Relaxed surfaces of Mo2Co3Si (P63/mmc)

Miller indices refer to the conventional cell with roughly a = 4.7 Å, c = 7.6 Å. A slab's termination, or an adsorbate's site, needn't be the most stable one. Unless it was free, the lattice is the bulk crystal's, which may come from another functional.

A (0001) slab (6 Co, 4 Mo and 2 Si atoms), relaxed in RPBE with the first 6 atoms held:
12
Lattice="4.7911 0 0 -2.3955 4.1492 0 0 0 20.6519" pbc="T T F"
Co 0 1.418 6.18
Co -1.167 3.44 6.18
Co 1.167 3.44 6.18
Mo 2.396 1.383 7.395
Si 0 0 7.897
Mo 0 2.766 8.398
Co 1.217 0.703 9.74
Co 3.574 0.703 9.74
Co 2.396 2.744 9.74
Mo 0 2.766 11.105
Si 0 0 11.741
Mo 2.396 1.383 11.835

A (0001) slab (6 Co, 4 Mo and 2 Si atoms), relaxed in RPBE with the first 6 atoms held:
12
Lattice="4.7911 0 0 -2.3955 4.1492 0 0 0 20.6519" pbc="T T F"
Mo 2.396 1.383 6.3
Si 0 0 6.408
Mo 0 2.766 7.047
Co 1.231 0.711 8.398
Co 3.56 0.711 8.398
Co 2.396 2.728 8.398
Mo 0 2.766 9.711
Si 0 0 10.204
Mo 2.396 1.383 10.886
Co 0 1.414 11.948
Co -1.171 3.442 11.948
Co 1.171 3.442 11.948

A (0001) slab with O added as an adsorbate (18 Co, 12 Mo, 1 O and 6 Si atoms), relaxed in RPBE with the first 18 atoms held:
37
Lattice="0 8.2984 0 -7.1866 4.1492 0 0 0 20.6519" pbc="T T F"
Co 0 1.418 6.18
Co -5.958 3.44 6.18
Co -3.624 3.44 6.18
Co -1.167 3.44 6.18
Co -2.396 5.567 6.18
Co -6.019 7.589 6.18
Co -3.563 7.589 6.18
Co -1.228 7.589 6.18
Co -4.791 9.717 6.18
Mo -2.396 1.383 7.395
Mo -4.791 5.532 7.395
Mo 0 5.532 7.395
Si 0 0 7.897
Si -2.396 4.149 7.897
Si -4.791 8.298 7.897
Mo -4.791 2.766 8.398
Mo 0 2.766 8.398
Mo -2.396 6.915 8.398
Co -1.247 0.722 9.676
Co -5.988 4.884 9.74
Co -3.626 4.871 9.732
Co -1.177 4.878 9.712
Co -4.786 6.915 9.744
Co -6.008 9.036 9.714
Co -3.587 9.028 9.717
Co -2.413 2.767 9.76
Co -7.183 11.081 9.855
Mo -0.011 2.809 11.091
Mo -2.393 6.938 11.105
Mo -4.743 11.028 11.151
Si -0.117 0.095 11.749
Si -2.395 4.175 11.716
Si -4.761 8.262 11.727
Mo -2.397 9.65 11.838
Mo -4.817 5.48 11.853
Mo -7.178 9.507 11.851
O -5.874 3.865 12.709

A (0001) slab with O added as an adsorbate (18 Co, 12 Mo, 1 O and 6 Si atoms), relaxed in RPBE with the first 18 atoms held:
37
Lattice="0 8.2984 0 -7.1866 4.1492 0 0 0 20.6519" pbc="T T F"
Co 0 1.418 6.18
Co -5.958 3.44 6.18
Co -3.624 3.44 6.18
Co -1.167 3.44 6.18
Co -2.396 5.567 6.18
Co -6.019 7.589 6.18
Co -3.563 7.589 6.18
Co -1.228 7.589 6.18
Co -4.791 9.717 6.18
Mo -2.396 1.383 7.395
Mo -4.791 5.532 7.395
Mo 0 5.532 7.395
Si 0 0 7.897
Si -2.396 4.149 7.897
Si -4.791 8.298 7.897
Mo -4.791 2.766 8.398
Mo 0 2.766 8.398
Mo -2.396 6.915 8.398
Co -2.391 2.745 9.741
Co -1.177 4.848 9.741
Co -5.971 4.851 9.712
Co -3.611 4.851 9.711
Co -4.791 6.895 9.712
Co -0.004 6.894 9.741
Co -6.005 9.004 9.74
Co -3.577 9.004 9.741
Co -1.218 8.997 9.74
Mo -4.791 2.777 11.07
Mo -7.176 6.909 11.07
Mo -2.405 6.91 11.07
Si -2.382 4.142 11.715
Si -4.791 8.313 11.715
Si -0.013 8.291 11.715
Mo -2.394 1.383 11.828
Mo 0.001 5.531 11.828
Mo -4.791 5.532 12.125
O -4.792 5.533 13.83

A (0001) slab with O added as an adsorbate (18 Co, 12 Mo, 1 O and 6 Si atoms), relaxed in RPBE with the first 18 atoms held:
37
Lattice="0 8.2984 0 -7.1866 4.1492 0 0 0 20.6519" pbc="T T F"
Mo -2.396 1.383 6.3
Mo -4.791 5.532 6.3
Mo 0 5.532 6.3
Si 0 0 6.408
Si -2.396 4.149 6.408
Si -4.791 8.298 6.408
Mo -4.791 2.766 7.047
Mo 0 2.766 7.047
Mo -2.396 6.915 7.047
Co -1.231 0.711 8.398
Co -2.396 2.728 8.398
Co -5.956 4.86 8.398
Co -3.626 4.86 8.398
Co -1.165 4.86 8.398
Co -4.791 6.877 8.398
Co 0 6.877 8.398
Co -6.022 9.009 8.398
Co -3.56 9.009 8.398
Mo -4.794 2.767 9.696
Mo 0 2.763 9.696
Mo -2.393 6.917 9.696
Si -2.396 4.149 10.185
Si -4.791 8.298 10.185
Si 0.001 0 10.261
Mo -2.398 1.384 10.86
Mo -4.788 5.534 10.86
Mo 0 5.529 10.86
Co -3.631 3.444 11.909
Co -1.167 3.432 11.909
Co -2.389 5.572 11.909
Co -6.02 7.581 11.909
Co -3.556 7.593 11.909
Co -4.798 9.721 11.909
Co 0 1.408 12.124
Co -5.967 3.445 12.124
Co -1.22 7.594 12.124
O 0 0 13.292
